Relaxed structures from a DFT study of these cases:
- a regular Si-Si bond with added S near the interface of SiO2 on Si(001) (model 2)
- a regular Si-Si bond near the interface of SiO2 on Si(001) (model 2)

They can include metastable forms and reference structures, such as a clean host or a free molecule. Learned potentials proposed many of the starting structures, and made any amorphous part.

A periodic cell (H6O84SSi167), relaxed in HSE06:
258
Lattice="12.1738 0 0 0 12.1738 0 0.0833 -0.0539 29.9199" pbc="T T T"
H 12.115 8.181 0.055
Si 9.052 6.962 0.215
Si 7.023 10.761 0.55
Si 4.114 5.277 0.694
O 7.845 7.943 0.688
Si 0.942 0.421 0.829
O 8.612 5.589 0.943
Si 10.051 3.022 1.089
O 3.922 6.832 1.081
Si 11.156 7.766 1.091
H 3.529 1.247 1.194
Si 4.918 1.775 1.248
Si 0.012 4.107 1.224
O 2.06 11.45 1.161
Si 10.919 11.655 1.27
O 3.009 9.128 1.895
Si 7.323 8.866 1.955
Si 6.165 0.072 2.222
Si 8.748 4.61 2.245
Si 1.141 2.357 2.293
Si 4.753 3.782 2.382
Si 3.564 7.683 2.425
Si 9.936 1.167 2.484
Si 12.06 6.086 2.46
Si 11.009 9.667 2.468
Si 2.532 10.587 2.463
Si 6.755 4.3 3.539
Si 5.607 8.036 3.519
Si 7.948 0.686 3.635
Si 9.048 9.216 3.622
Si 4.373 11.522 3.617
Si 2.967 3.03 3.673
Si 1.808 6.702 3.692
Si 10.289 5.485 3.823
Si 0.652 10.243 3.824
Si 11.661 1.839 3.869
Si 6.156 6.159 4.892
Si 3.702 1.197 4.962
Si 7.335 2.507 4.983
Si 2.412 4.868 5.037
Si 9.661 7.381 5.04
Si 4.963 9.749 5.02
Si 8.515 11.025 5.013
Si 0.071 12.133 5.116
Si 10.997 3.685 5.151
Si 1.245 8.455 5.16
Si 5.513 1.864 6.331
Si 4.315 5.512 6.288
Si 1.92 0.602 6.395
Si 9.138 3.067 6.413
Si 7.881 6.739 6.396
Si 11.525 7.92 6.423
Si 3.126 9.127 6.391
Si 6.73 10.397 6.399
Si 10.361 11.571 6.389
Si 0.642 4.306 6.472
Si 6.126 0.055 7.721
Si 9.774 1.228 7.74
Si 1.284 2.436 7.749
Si 4.916 3.696 7.69
Si 8.532 4.91 7.746
Si 3.71 7.304 7.721
Si 2.517 10.966 7.746
Si 12.174 6.125 7.802
Si 7.311 8.569 7.754
Si 10.967 9.765 7.765
Si 7.959 0.62 9.082
Si 11.618 1.822 9.092
Si 3.107 3.077 9.084
Si 6.72 4.286 9.099
Si 10.348 5.502 9.132
Si 1.869 6.753 9.095
Si 5.493 7.954 9.104
Si 9.14 9.159 9.109
Si 0.657 10.391 9.076
Si 4.323 11.621 9.096
Si 7.332 2.425 10.427
Si 10.979 3.643 10.433
Si 2.494 4.911 10.423
Si 6.136 6.139 10.442
Si 1.277 8.599 10.448
Si 4.91 9.803 10.448
Si 0.058 0.011 10.483
Si 3.702 1.254 10.469
Si 9.764 7.357 10.469
Si 8.565 10.991 10.468
Si 0.644 4.302 11.736
Si 5.538 1.824 11.824
Si 9.154 2.998 11.778
Si 4.321 5.525 11.789
Si 7.942 6.762 11.822
Si 11.603 8.025 11.784
Si 3.085 9.249 11.815
Si 6.732 10.399 11.804
Si 10.404 11.559 11.844
Si 1.887 0.633 11.851
Si 0.046 6.169 13.024
Si 1.26 2.512 13.118
Si 4.984 3.691 13.129
Si 8.544 4.855 13.057
Si 3.747 7.407 13.083
Si 6.06 -0.023 13.218
Si 9.731 1.182 13.185
Si 7.4 8.637 13.18
Si 11.03 9.778 13.282
Si 2.465 11.001 13.301
Si 10.369 5.54 14.308
Si 1.872 6.823 14.324
Si 11.602 1.842 14.447
Si 3.139 3.093 14.419
Si 6.807 4.289 14.524
Si 5.569 8.002 14.469
Si 7.898 0.506 14.55
Si 9.195 9.185 14.651
Si 0.641 10.419 14.724
Si 4.291 11.541 14.708
Si 11.231 3.822 15.605
Si 2.769 5.09 15.572
Si 7.343 2.383 15.806
Si 6.447 6.258 15.774
Si 9.505 7.138 15.803
Si 3.616 1.321 15.886
Si 1.224 8.434 15.926
Si 12.154 0.2 15.997
Si 4.898 9.612 16.076
Si 8.517 10.97 16.104
O 7.965 6.711 16.355
Si 0.883 4.59 16.792
Si 4.353 6.121 16.99
Si 5.486 1.986 17.114
Si 11.595 7.318 17.061
Si 10.101 0.225 17.22
Si 1.788 0.968 17.317
Si 3.262 8.27 17.254
O 0.234 5.958 17.44
Si 8.951 2.329 17.525
S 10.172 4.034 17.478
Si 6.779 9.997 17.505
O 5.347 3.381 17.938
O 5.85 0.854 18.207
H 2.194 12.013 18.191
Si 1.519 3.086 18.438
O 11.361 7.947 18.529
Si 4.339 4.446 18.616
O 3.017 8.532 18.864
O 2.967 3.653 18.955
O 9.981 10.08 19.048
Si 6.027 11.639 18.986
O 8.336 2.469 19.051
Si 7.312 8.436 19.314
Si 10.546 11.566 19.341
O 8.836 7.823 19.391
O 6.246 7.21 19.482
Si 10.267 8.572 19.505
O 0.559 3.103 19.738
O 4.589 11.29 19.651
O 12.115 11.607 19.798
O 4.974 4.946 20.016
O 7.114 11.833 20.161
Si 2.942 8.305 20.468
H 7.144 9.282 20.519
Si 8.735 2.845 20.582
Si 5.405 6.382 20.609
O 9.706 12.1 20.614
O 10.336 2.846 20.707
O 2.36 -0.031 20.779
O 4.054 7.219 20.948
O 1.439 7.9 20.9
O 10.97 8.642 20.946
Si 3.684 11.222 20.979
Si 11.898 2.789 21.07
O 8.146 4.263 21.095
Si 0.774 12.091 21.115
Si 8.22 0.111 21.234
O 3.259 9.69 21.221
O 8.103 1.698 21.54
O 0.209 1.343 21.597
Si 12.202 7.904 21.693
O 11.718 6.374 21.799
O 6.346 6.036 21.887
O 4.563 11.688 22.243
O 12.168 3.832 22.258
O 0.606 11.046 22.308
Si 7.245 4.763 22.356
H 8.056 11.519 22.465
O 6.334 3.516 22.828
Si 11.951 5.268 22.933
O 0.129 8.652 23.133
Si 12.2 10.217 23.546
O 8.17 5.181 23.623
O 1.1 5.714 23.723
Si 4.583 -0.027 23.785
O 4.91 1.542 23.798
O 10.679 10.717 23.801
O 10.742 5.317 23.986
Si 6.011 2.65 24.149
O 3.129 11.861 24.421
Si 9.382 4.782 24.625
O 5.71 11.377 24.633
O 9.537 3.173 24.749
O 7.291 1.9 24.814
O 8.19 10.572 24.826
O 0.938 10.478 24.863
O 5.55 6.314 24.988
O 6.272 8.851 24.968
Si 9.698 11.08 25.036
O 3.169 5.214 25.074
O 9.595 0.525 25.191
O 5.382 3.689 25.203
Si 1.582 5.388 25.212
Si 8.792 1.915 25.429
Si 6.697 10.355 25.374
Si 2.352 10.956 25.496
Si 4.673 5.078 25.559
O 0.903 3.976 25.662
Si 6 7.573 25.897
O 3.268 9.691 25.912
O 9.174 5.456 26.086
O 1.202 6.628 26.185
O 10.31 10.215 26.249
O 2.865 2.423 26.515
O 7.339 7.228 26.728
Si 1.349 2.898 26.791
O 0.408 1.557 26.866
O 4.819 7.894 26.948
O 2.108 11.758 26.872
O 8.738 2.201 27.017
O 6.622 10.52 27
H 3.591 2.6 27.118
O 4.682 5.169 27.172
Si 8.244 6.016 27.285
Si 3.695 8.981 27.309
O 11.987 8.506 27.513
Si 1.049 7.424 27.588
Si 11.111 9.883 27.596
Si 0.884 0.227 27.694
O 7.271 4.804 27.764
O 2.39 8.271 27.939
O 12 11.202 27.901
O 5.398 2.909 28.105
O 1.211 3.673 28.183
Si 5.742 4.499 28.174
O 5.457 0.278 28.295
O 4.386 10.031 28.345
Si 5.795 10.855 28.379
O 9.29 0.164 28.521
Si 8.852 1.72 28.538
O 9.111 6.594 28.53
O 0.88 6.262 28.72
O 9.985 9.795 28.78
Si 5.833 1.662 29.055
O 1.283 0.738 29.179
O 7.428 1.794 29.288
Si 1.307 4.796 29.316
O 9.831 2.669 29.405
O 5.488 5.114 29.634
Si 9.388 11.106 29.604
O 2.86 4.785 29.816
